Relaxed surfaces of CaAgAsO4 (Cmcm)

Miller indices refer to the conventional cell with roughly a = 5.9 Å, b = 9.4 Å, c = 7.0 Å. A slab's termination, or an adsorbate's site, needn't be the most stable one. Unless it was free, the lattice is the bulk crystal's, which may come from another functional.

A (010) slab (6 Ag, 6 As, 6 Ca and 24 O atoms), relaxed in r2SCAN:
42
Lattice="5.8344 0 0 0 7.0672 0 0 0 29.2996" pbc="T T F"
O 0 0.358 7.683
O 0 3.176 7.683
Ag 0 5.3 7.906
As 0 1.767 8.572
O 1.39 1.767 9.615
O 4.444 1.767 9.615
Ca 2.917 0.046 10.035
Ca 2.917 3.488 10.035
O 1.393 5.3 10.346
O 4.441 5.3 10.346
As 0 5.3 11.34
Ag 0 1.767 11.715
O 2.917 0.411 12.252
O 2.917 3.123 12.252
O 0 3.954 12.355
O 0 6.647 12.355
Ag 2.917 5.3 12.888
As 2.917 1.767 13.242
O 1.552 1.767 14.263
O 4.282 1.767 14.263
Ca 0 0 14.65
Ca 0 3.534 14.65
O 1.552 5.3 15.037
O 4.282 5.3 15.037
As 2.917 5.3 16.058
Ag 2.917 1.767 16.412
O 0 0.42 16.945
O 0 3.113 16.945
O 2.917 3.944 17.047
O 2.917 6.656 17.047
Ag 0 5.3 17.585
As 0 1.767 17.96
O 1.393 1.767 18.954
O 4.441 1.767 18.954
Ca 2.917 3.58 19.264
Ca 2.917 7.021 19.264
O 1.39 5.3 19.685
O 4.444 5.3 19.685
As 0 5.3 20.727
Ag 0 1.767 21.394
O 0 3.891 21.617
O 0 6.71 21.617

A (112) slab (8 Ag, 8 As, 8 Ca and 32 O atoms), relaxed in r2SCAN:
56
Lattice="5.5373 0 0 -0.6102 12.1785 0 0 0 27.35" pbc="T T F"
O 1.489 8.174 8.242
O 4.811 10.131 8.489
O -0.033 1.617 8.961
Ag 3.95 3.435 9.065
O 1.574 3.937 9.098
As 0.643 9.372 9.097
Ca 3.571 11.892 9.315
Ca 0.908 6.183 9.439
O 1.724 10.584 9.61
As 1.12 2.484 9.862
Ag 3.338 8.509 9.913
O 2.56 1.585 10.12
O 4.356 5.498 10.102
O 0.092 8.395 10.405
O 0.338 2.835 11.32
O 2.085 6.315 11.404
Ag 0.951 11.664 11.524
As 3.652 5.679 11.634
O 3.905 11.801 11.63
Ca 3.904 1.874 12.161
O 2.876 9.258 12.186
O 3.454 4.212 12.479
Ca 0.916 8.075 12.493
O 4.58 6.699 12.587
Ag 0.974 4.374 12.85
As 3.76 10.549 12.805
O 1.955 1.084 13.17
O -0.172 10.081 13.158
O 5.1 2.098 14.192
O 2.972 11.095 14.18
As 1.167 1.63 14.545
Ag 3.953 7.804 14.5
O 0.347 5.479 14.763
Ca 4.011 4.103 14.857
O 1.474 7.967 14.871
O 2.051 2.92 15.164
Ca 1.023 10.304 15.189
O 1.022 0.378 15.72
As 1.275 6.499 15.716
Ag 3.976 0.515 15.826
O 2.842 5.863 15.946
O 4.589 9.344 16.03
O 4.835 3.783 16.945
O 0.571 6.68 17.248
O 2.367 10.594 17.23
Ag 1.589 3.669 17.437
As 3.807 9.695 17.488
O 3.203 1.594 17.74
Ca 4.019 5.995 17.911
Ca 1.356 0.287 18.035
As 4.285 2.807 18.253
O 3.354 8.242 18.252
Ag 0.977 8.744 18.285
O 4.96 10.562 18.389
O 0.116 2.048 18.861
O 3.438 4.005 19.108

A (111) slab (12 Ag, 12 As, 12 Ca and 48 O atoms), relaxed in r2SCAN with the first 30 atoms held:
84
Lattice="8.9782 0 0 -3.0388 10.6495 0 0 0 27.1982" pbc="T T F"
Ca 6.511 3.456 11.569
Ca 4.991 8.781 11.569
O 4.4 2.365 11.813
Ag 3.572 5.228 11.828
O 2.881 7.69 11.813
Ag 2.052 10.553 11.828
O 5.642 5.218 12.786
O 4.123 10.542 12.786
O 1.829 2.673 12.855
O 0.31 7.997 12.855
As 3.417 2.249 13.206
As 1.897 7.573 13.206
O 7.612 2.556 13.488
O 6.093 7.881 13.488
Ca 0.314 4.25 13.599
Ca -1.205 9.575 13.599
O 3.514 0.619 13.71
O 1.995 5.944 13.71
As 7.709 0.926 13.993
As 6.19 6.251 13.993
O 0.319 0.502 14.344
O -1.201 5.827 14.344
O 3.964 3.282 14.413
O 2.445 8.607 14.413
O 6.726 0.809 15.385
Ag 6.035 3.271 15.37
O 5.207 6.134 15.385
Ag 4.516 8.596 15.37
Ca 3.096 5.043 15.629
Ca 1.576 10.368 15.629
O 6.014 5.563 7.63
O 7.544 1.014 7.678
Ag 6.861 3.323 7.765
Ag -2.804 10.379 7.808
Ca -1.203 6.806 8.309
O -0.31 4.558 8.529
O -1.222 9.086 8.524
O 3.58 6.464 8.73
O 5.143 1.239 8.871
As 5.085 5.842 9.028
As 6.718 0.761 9.152
O 2.023 0.947 9.615
Ca 2.293 8.053 9.61
Ca 3.566 2.597 9.652
O 3.85 9.791 9.673
O 0.571 6.606 9.816
O 5.07 4.365 9.874
As 0.537 4.89 9.938
O 6.006 6.99 9.933
As -0.806 9.961 9.941
O 2.045 4.212 10.151
O 7.386 1.779 10.335
O 0.774 9.563 10.289
Ag 0.471 1.758 11.216
O -0.392 4.564 11.346
O -1.821 9.591 11.262
Ag -1.219 6.913 11.53
Ag 0.329 6.911 15.668
O 0.93 4.234 15.936
O -0.499 9.261 15.852
Ag 1.677 1.416 15.982
O 3.74 1.396 16.863
O 7.313 4.261 16.909
O 6.042 9.612 17.047
As -0.085 3.863 17.258
O 2.081 6.835 17.266
As -1.428 8.934 17.26
O 3.018 9.459 17.324
O -1.462 7.218 17.382
Ca 7.56 0.578 17.546
O 4.237 4.033 17.525
O 0.125 2.227 17.583
Ca 5.794 5.772 17.588
As 4.408 2.414 18.046
As 3.002 7.982 18.17
O 5.983 1.935 18.327
O 4.507 7.36 18.468
O 0.331 4.739 18.675
O -0.581 9.267 18.67
Ca 0.312 7.019 18.889
Ag 1.913 3.445 19.39
Ag 1.226 10.501 19.434
O 3.582 2.161 19.52
O 2.073 8.261 19.568

A (001) slab (8 Ag, 8 As, 8 Ca and 32 O atoms), relaxed in r2SCAN:
56
Lattice="5.5373 0 0 -0.6102 9.9182 0 0 0 29.1544" pbc="T T F"
O 1.893 1.524 7.846
Ca 3.72 2.772 7.889
O 4.483 4.99 7.858
O 2.386 6.639 9.078
As 1.114 0.934 9.218
As 3.644 5.532 9.233
O 0.254 9.177 9.229
O 5.095 1.674 9.27
Ag 3.587 8.696 9.308
Ag 0.741 4.265 9.453
O 2.995 4.012 9.735
O 4.731 6.114 10.391
O 2.03 1.327 10.573
Ca 0.928 7.537 10.83
Ca 3.912 2.429 11.237
O 2.787 8.651 11.517
O 0.306 3.564 11.662
Ag 3.945 5.845 12.596
O 1.378 5.894 12.712
O -0.27 8.503 12.723
Ag 1.45 0.917 12.753
O 4.463 0.91 12.912
O 2.812 3.593 12.938
As 1.214 4.202 12.927
As 3.684 9.129 12.859
O 2.89 8.596 14.236
O 0.433 3.763 14.345
Ca 0.907 7.402 14.471
Ca 4.02 2.517 14.683
O 4.495 6.156 14.809
O 2.037 1.322 14.918
As 3.713 5.716 16.228
O 2.115 6.325 16.217
O 0.464 9.008 16.243
As 1.243 0.789 16.295
O 5.197 1.415 16.431
O 3.549 4.024 16.442
Ag 3.477 9.002 16.401
Ag 0.982 4.074 16.558
O 4.621 6.354 17.493
O 2.14 1.267 17.637
Ca 1.015 7.49 17.917
Ca 3.999 2.381 18.324
O 2.898 8.592 18.582
O 0.196 3.804 18.763
O 1.932 5.906 19.42
Ag 4.186 5.653 19.702
Ag 1.34 1.222 19.847
O 4.674 0.741 19.926
As 1.283 4.386 19.922
O -0.168 8.244 19.884
As 3.813 8.985 19.936
O 2.541 3.279 20.076
O 0.444 4.928 21.296
Ca 1.207 7.146 21.266
O 3.034 8.394 21.309
